Relaxed structures from a DFT study of the bcc W(110) / 12.3 S atoms per nm² / bcc W(110) junction

They can include metastable forms and reference structures, such as a clean host or a free molecule. Learned potentials proposed many of the starting structures, and made any amorphous part.

The stack (S7W80), relaxed in r2SCAN under constraints:
87
Lattice="7.7624 0 0 2.5875 7.3185 0 0 0 38" pbc="T T F"
W 3.881 0 6.5
W 1.294 0.915 6.5
W 6.469 1.83 6.5
W 3.881 2.744 6.5
W 1.294 3.659 6.5
W 6.469 4.574 6.5
W 3.881 5.489 6.5
W 9.056 6.404 6.5
W 0 0 8.741
W 5.175 0.915 8.741
W 2.587 1.83 8.741
W 7.762 2.744 8.741
W 5.175 3.659 8.741
W 2.587 4.574 8.741
W 7.762 5.489 8.741
W 5.175 6.404 8.741
W 3.881 0 10.984
W 1.294 0.912 10.983
W 6.471 1.827 10.997
W 3.879 2.748 10.984
W 1.295 3.66 10.983
W 6.466 4.577 10.984
W 3.877 5.495 10.992
W 9.058 6.401 10.982
W 5.186 0.918 13.206
W 2.597 1.835 13.218
W 7.754 2.735 13.209
W 5.159 3.682 13.238
W 2.569 4.575 13.233
W 7.754 5.482 13.217
W 5.179 6.42 13.232
W 2.593 7.312 13.269
W 3.861 0.022 15.405
W 6.433 1.877 15.402
W 3.894 2.685 15.415
W 9.038 3.683 15.407
W 6.522 4.545 15.417
W 1.301 0.945 15.456
W 3.878 5.484 15.494
W 9.03 6.407 15.455
S 7.377 0.544 17.174
S 2.874 4 17.189
S 5.613 5.949 17.186
S 3.678 0.257 20.363
S 5.649 2.949 20.355
S 8.844 3.908 20.362
S 3.079 6.583 20.367
W 7.258 0.672 22.115
W 4.666 1.601 22.102
W 2.07 2.519 22.116
W 7.247 3.426 22.105
W 4.666 4.338 22.113
W 2.072 5.254 22.105
W 7.246 6.18 22.116
W 4.667 7.089 22.109
W 0.781 1.598 24.301
W 3.369 3.428 24.301
W 5.957 5.257 24.301
W 8.545 7.087 24.301
W 3.381 0.669 24.363
W 5.946 2.527 24.362
W 8.554 4.327 24.363
W 3.359 6.186 24.363
W 7.248 0.686 26.583
W 4.663 1.598 26.56
W 2.078 2.51 26.583
W 7.25 3.427 26.559
W 4.661 4.345 26.582
W 2.075 5.257 26.56
W 7.253 6.169 26.583
W 4.663 7.087 26.559
W 3.369 0.683 28.818
W 0.782 1.598 28.818
W 5.956 2.513 28.818
W 3.369 3.428 28.818
W 8.544 4.342 28.818
W 5.956 5.257 28.818
W 3.369 6.172 28.818
W 8.544 7.087 28.818
W 7.25 0.683 31.059
W 4.663 1.598 31.059
W 2.075 2.513 31.059
W 7.25 3.428 31.059
W 4.663 4.342 31.059
W 2.075 5.257 31.059
W 7.25 6.172 31.059
W 4.663 7.087 31.059

One of the parted halves (S3W40), relaxed in r2SCAN with the first 16 atoms held:
43
Lattice="7.7624 0 0 2.5875 7.3185 0 0 0 38" pbc="T T F"
W 3.881 0 6.5
W 1.294 0.915 6.5
W 6.469 1.83 6.5
W 3.881 2.744 6.5
W 1.294 3.659 6.5
W 6.469 4.574 6.5
W 3.881 5.489 6.5
W 9.056 6.404 6.5
W 0 0 8.741
W 5.175 0.915 8.741
W 2.587 1.83 8.741
W 7.762 2.744 8.741
W 5.175 3.659 8.741
W 2.587 4.574 8.741
W 7.762 5.489 8.741
W 5.175 6.404 8.741
W 3.88 0.003 10.984
W 1.295 0.916 10.995
W 6.468 1.832 10.972
W 3.88 2.746 10.996
W 9.054 3.661 10.984
W 6.468 4.575 10.995
W 3.884 5.484 10.967
W 9.054 6.402 10.996
W 2.571 1.831 13.226
W 5.184 3.648 13.198
W 7.767 5.505 13.226
W 2.592 7.311 13.163
W 5.164 0.917 13.257
W 7.764 2.757 13.255
W 2.593 4.565 13.251
W 5.183 6.396 13.252
W 1.255 0.879 15.402
W 6.487 1.799 15.42
W 3.855 5.524 15.378
W 9.1 6.426 15.404
W 3.913 2.748 15.467
W 1.333 3.664 15.47
W 6.456 4.545 15.47
W 6.448 7.281 15.472
S 2.291 2.093 17.174
S 5.538 3.145 17.22
S 7.608 5.861 17.178

One of the parted halves (S4W40), relaxed in r2SCAN with the first 16 atoms held:
44
Lattice="7.7624 0 0 2.5875 7.3185 0 0 0 38" pbc="T T F"
W 0.442 0.229 28.319
W 5.617 1.143 28.319
W 3.029 2.058 28.319
W 8.204 2.973 28.319
W 5.617 3.888 28.319
W 3.029 4.803 28.319
W 8.204 5.717 28.319
W 5.617 6.632 28.319
W 4.323 0.229 30.56
W 1.735 1.143 30.56
W 6.91 2.058 30.56
W 4.323 2.973 30.56
W 1.735 3.888 30.56
W 6.91 4.803 30.56
W 4.323 5.717 30.56
W 9.498 6.632 30.56
S 5.931 0.698 19.862
S 7.892 3.416 19.861
S 3.344 4.357 19.862
S 5.305 7.074 19.862
W 4.323 0.229 21.606
W 1.74 1.138 21.62
W 6.91 2.058 21.602
W 4.319 2.979 21.621
W 1.736 3.888 21.606
W 6.915 4.797 21.62
W 4.323 5.717 21.602
W 9.494 6.638 21.621
W 0.442 0.229 23.804
W 3.029 2.058 23.804
W 5.617 3.888 23.804
W 8.204 5.717 23.804
W 5.628 1.128 23.864
W 8.193 2.988 23.864
W 3.04 4.788 23.864
W 5.606 6.647 23.864
W 4.323 0.229 26.061
W 1.733 1.146 26.084
W 6.91 2.058 26.062
W 4.325 2.97 26.084
W 1.736 3.888 26.061
W 6.908 4.805 26.084
W 4.323 5.717 26.062
W 9.5 6.629 26.084

One of the parted halves (S5W40), relaxed in r2SCAN with the first 16 atoms held:
45
Lattice="7.7624 0 0 2.5875 7.3185 0 0 0 38" pbc="T T F"
W 3.881 0 6.5
W 1.294 0.915 6.5
W 6.469 1.83 6.5
W 3.881 2.744 6.5
W 1.294 3.659 6.5
W 6.469 4.574 6.5
W 3.881 5.489 6.5
W 9.056 6.404 6.5
W 0 0 8.741
W 5.175 0.915 8.741
W 2.587 1.83 8.741
W 7.762 2.744 8.741
W 5.175 3.659 8.741
W 2.587 4.574 8.741
W 7.762 5.489 8.741
W 5.175 6.404 8.741
W 3.884 0.002 10.977
W 1.294 0.915 10.993
W 6.466 1.828 10.978
W 3.882 2.744 11.007
W 1.293 3.659 10.973
W 6.468 4.574 10.992
W 3.882 5.489 10.972
W 9.055 6.404 11.007
W 2.593 1.834 13.209
W 7.746 2.734 13.213
W 5.171 3.655 13.209
W 2.587 4.574 13.245
W 7.767 5.493 13.209
W 5.19 6.414 13.212
W 10.344 7.316 13.209
W 5.175 0.915 13.297
W 9.001 3.62 15.332
W 3.938 5.531 15.331
W 1.295 0.917 15.504
W 6.497 1.851 15.453
W 6.47 4.575 15.506
W 6.439 7.297 15.454
W 3.85 2.792 15.597
W 9.088 6.36 15.598
S 2.588 4.575 17.083
S 7.449 0.554 17.249
S 2.903 1.279 17.248
S 5.591 3.179 17.249
S 7.346 5.971 17.249

One of the parted halves (S2W40), relaxed in r2SCAN with the first 16 atoms held:
42
Lattice="7.7624 0 0 2.5875 7.3185 0 0 0 38" pbc="T T F"
W 0.442 0.229 28.319
W 5.617 1.143 28.319
W 3.029 2.058 28.319
W 8.204 2.973 28.319
W 5.617 3.888 28.319
W 3.029 4.803 28.319
W 8.204 5.717 28.319
W 5.617 6.632 28.319
W 4.323 0.229 30.56
W 1.735 1.143 30.56
W 6.91 2.058 30.56
W 4.323 2.973 30.56
W 1.735 3.888 30.56
W 6.91 4.803 30.56
W 4.323 5.717 30.56
W 9.498 6.632 30.56
S 3.261 1.59 19.877
S 5.386 4.355 19.876
W 4.356 0.226 21.625
W 1.703 1.116 21.634
W 4.324 2.972 21.589
W 6.944 4.829 21.634
W 4.292 5.719 21.625
W 6.945 2.023 21.657
W 1.702 3.923 21.656
W 9.498 6.632 21.702
W 5.608 1.163 23.815
W 3.022 2.042 23.84
W 8.204 2.973 23.811
W 5.625 3.904 23.84
W 3.039 4.783 23.815
W 5.617 6.632 23.813
W 0.425 0.224 23.858
W 8.222 5.721 23.858
W 4.322 0.229 26.079
W 1.735 1.145 26.069
W 6.909 2.061 26.082
W 4.323 2.973 26.07
W 1.737 3.885 26.082
W 6.911 4.801 26.069
W 4.324 5.717 26.079
W 9.498 6.632 26.068

One of the parted halves (S3W40), relaxed in r2SCAN with the first 16 atoms held:
43
Lattice="7.7624 0 0 2.5875 7.3185 0 0 0 38" pbc="T T F"
W 3.881 0 6.5
W 1.294 0.915 6.5
W 6.469 1.83 6.5
W 3.881 2.744 6.5
W 1.294 3.659 6.5
W 6.469 4.574 6.5
W 3.881 5.489 6.5
W 9.056 6.404 6.5
W 0 0 8.741
W 5.175 0.915 8.741
W 2.587 1.83 8.741
W 7.762 2.744 8.741
W 5.175 3.659 8.741
W 2.587 4.574 8.741
W 7.762 5.489 8.741
W 5.175 6.404 8.741
W 1.294 0.913 10.972
W 6.466 1.829 10.995
W 3.882 2.742 10.984
W 1.295 3.661 10.996
W 6.466 4.578 10.967
W 3.881 5.487 10.995
W 9.057 6.402 10.984
W 6.47 7.317 10.996
W 5.191 0.914 13.226
W 7.757 2.753 13.163
W 2.582 4.558 13.226
W 5.165 6.415 13.198
W 2.598 1.827 13.257
W 5.166 3.667 13.252
W 7.756 5.498 13.251
W 2.585 7.306 13.256
W 1.273 0.945 15.42
W 6.505 1.865 15.402
W 9.01 3.636 15.404
W 6.493 4.538 15.378
W 3.9 2.782 15.472
W 3.892 5.517 15.47
W 9.015 6.399 15.471
W 6.435 7.314 15.467
S 5.469 0.651 17.174
S 2.741 4.199 17.178
S 4.811 6.916 17.221

One of the parted halves (S4W40), relaxed in r2SCAN with the first 16 atoms held:
44
Lattice="7.7624 0 0 2.5875 7.3185 0 0 0 38" pbc="T T F"
W 0.442 0.229 28.319
W 5.617 1.143 28.319
W 3.029 2.058 28.319
W 8.204 2.973 28.319
W 5.617 3.888 28.319
W 3.029 4.803 28.319
W 8.204 5.717 28.319
W 5.617 6.632 28.319
W 4.323 0.229 30.56
W 1.735 1.143 30.56
W 6.91 2.058 30.56
W 4.323 2.973 30.56
W 1.735 3.888 30.56
W 6.91 4.803 30.56
W 4.323 5.717 30.56
W 9.498 6.632 30.56
S 5.932 0.698 19.862
S 7.892 3.416 19.861
S 3.344 4.357 19.862
S 5.305 7.074 19.862
W 4.323 0.229 21.606
W 1.74 1.137 21.62
W 6.91 2.058 21.602
W 4.319 2.979 21.621
W 1.736 3.888 21.606
W 6.915 4.797 21.62
W 4.322 5.717 21.602
W 9.494 6.638 21.621
W 0.442 0.229 23.804
W 3.029 2.058 23.804
W 5.617 3.888 23.804
W 8.204 5.717 23.804
W 5.628 1.129 23.864
W 8.193 2.988 23.864
W 3.04 4.788 23.864
W 5.606 6.647 23.864
W 4.323 0.229 26.061
W 1.733 1.146 26.084
W 6.91 2.058 26.062
W 4.325 2.97 26.084
W 1.736 3.888 26.061
W 6.908 4.805 26.084
W 4.323 5.717 26.062
W 9.5 6.629 26.084

One of the parted halves (S4W40), relaxed in r2SCAN with the first 16 atoms held:
44
Lattice="7.7624 0 0 2.5875 7.3185 0 0 0 38" pbc="T T F"
W 3.881 0 6.5
W 1.294 0.915 6.5
W 6.469 1.83 6.5
W 3.881 2.744 6.5
W 1.294 3.659 6.5
W 6.469 4.574 6.5
W 3.881 5.489 6.5
W 9.056 6.404 6.5
W 0 0 8.741
W 5.175 0.915 8.741
W 2.587 1.83 8.741
W 7.762 2.744 8.741
W 5.175 3.659 8.741
W 2.587 4.574 8.741
W 7.762 5.489 8.741
W 5.175 6.404 8.741
W 3.879 0.003 10.976
W 1.294 0.915 10.998
W 6.471 1.827 10.976
W 3.881 2.744 10.999
W 9.054 3.662 10.977
W 6.468 4.574 10.998
W 3.883 5.486 10.976
W 9.056 6.404 10.999
W 2.576 1.845 13.197
W 5.185 3.644 13.196
W 7.751 5.504 13.197
W 2.598 7.304 13.196
W 5.174 0.914 13.256
W 7.762 2.745 13.256
W 2.587 4.574 13.256
W 5.175 6.404 13.257
W 6.463 1.833 15.438
W 1.298 3.654 15.441
W 3.878 5.494 15.437
W 6.472 7.311 15.439
W 1.292 0.916 15.458
W 3.881 2.745 15.455
W 6.467 4.573 15.458
W 9.056 6.405 15.453
S 2.278 2.268 17.199
S 5.493 3.209 17.198
S 7.453 5.925 17.197
S 2.905 6.868 17.198

One of the parted halves (S3W40), relaxed in r2SCAN with the first 16 atoms held:
43
Lattice="7.7624 0 0 2.5875 7.3185 0 0 0 38" pbc="T T F"
W 0.442 0.229 28.319
W 5.617 1.143 28.319
W 3.029 2.058 28.319
W 8.204 2.973 28.319
W 5.617 3.888 28.319
W 3.029 4.803 28.319
W 8.204 5.717 28.319
W 5.617 6.632 28.319
W 4.323 0.229 30.56
W 1.735 1.143 30.56
W 6.91 2.058 30.56
W 4.323 2.973 30.56
W 1.735 3.888 30.56
W 6.91 4.803 30.56
W 4.323 5.717 30.56
W 9.498 6.632 30.56
S 5.978 0.632 19.84
S 8.054 3.338 19.882
S 5.324 6.89 19.886
W 4.355 0.231 21.593
W 1.775 1.147 21.59
W 6.897 2.028 21.591
W 6.89 4.764 21.588
W 9.516 6.601 21.64
W 4.296 3.009 21.683
W 1.779 3.91 21.657
W 4.283 5.681 21.658
W 0.443 0.24 23.805
W 3.035 2.049 23.81
W 8.209 2.989 23.835
W 5.625 3.879 23.809
W 8.193 5.719 23.804
W 5.6 6.633 23.835
W 5.625 1.133 23.863
W 3.034 4.795 23.897
W 4.321 0.23 26.065
W 1.733 1.145 26.077
W 6.909 2.059 26.065
W 4.325 2.969 26.093
W 1.733 3.887 26.065
W 6.909 4.805 26.077
W 4.324 5.718 26.065
W 9.497 6.634 26.088

One of the parted halves (S2W40), relaxed in r2SCAN with the first 16 atoms held:
42
Lattice="7.7624 0 0 2.5875 7.3185 0 0 0 38" pbc="T T F"
W 3.881 0 6.5
W 1.294 0.915 6.5
W 6.469 1.83 6.5
W 3.881 2.744 6.5
W 1.294 3.659 6.5
W 6.469 4.574 6.5
W 3.881 5.489 6.5
W 9.056 6.404 6.5
W 0 0 8.741
W 5.175 0.915 8.741
W 2.587 1.83 8.741
W 7.762 2.744 8.741
W 5.175 3.659 8.741
W 2.587 4.574 8.741
W 7.762 5.489 8.741
W 5.175 6.404 8.741
W 3.879 0.003 10.978
W 1.295 0.913 10.991
W 6.469 1.831 10.981
W 3.881 2.744 10.99
W 1.293 3.657 10.981
W 6.467 4.576 10.991
W 3.882 5.485 10.978
W 9.056 6.404 10.993
W 5.158 0.929 13.246
W 2.568 1.828 13.22
W 7.762 2.744 13.246
W 5.194 3.661 13.22
W 2.603 4.56 13.246
W 7.773 5.504 13.202
W 10.338 7.304 13.202
W 5.175 6.404 13.251
W 1.257 0.893 15.427
W 6.46 1.796 15.436
W 9.064 3.692 15.437
W 6.504 4.596 15.426
W 3.859 5.533 15.402
W 9.055 6.404 15.36
W 6.489 7.274 15.402
W 3.881 2.744 15.47
S 2.224 2.197 17.183
S 5.537 3.29 17.183

One of the parted halves (S5W40), relaxed in r2SCAN with the first 16 atoms held:
45
Lattice="7.7624 0 0 2.5875 7.3185 0 0 0 38" pbc="T T F"
W 0.442 0.229 28.319
W 5.617 1.143 28.319
W 3.029 2.058 28.319
W 8.204 2.973 28.319
W 5.617 3.888 28.319
W 3.029 4.803 28.319
W 8.204 5.717 28.319
W 5.617 6.632 28.319
W 4.323 0.229 30.56
W 1.735 1.143 30.56
W 6.91 2.058 30.56
W 4.323 2.973 30.56
W 1.735 3.888 30.56
W 6.91 4.803 30.56
W 4.323 5.717 30.56
W 9.498 6.632 30.56
S 5.303 1.694 19.813
S 8.517 2.421 19.813
S 3.444 4.321 19.812
S 5.2 7.113 19.812
S 8.204 5.716 19.978
W 4.354 0.183 21.464
W 1.702 3.933 21.464
W 1.706 1.122 21.608
W 6.91 2.058 21.559
W 4.351 2.993 21.607
W 4.322 5.717 21.555
W 6.853 4.761 21.73
W 9.553 6.673 21.73
W 0.457 0.239 23.848
W 3.029 2.058 23.764
W 5.6 3.877 23.848
W 8.204 5.717 23.817
W 5.61 1.14 23.852
W 8.21 2.977 23.852
W 3.025 4.798 23.852
W 5.62 6.636 23.852
W 4.322 0.229 26.054
W 1.738 1.145 26.083
W 6.91 2.058 26.068
W 4.32 2.971 26.083
W 1.736 3.887 26.054
W 6.91 4.802 26.088
W 4.323 5.717 26.069
W 9.498 6.632 26.088
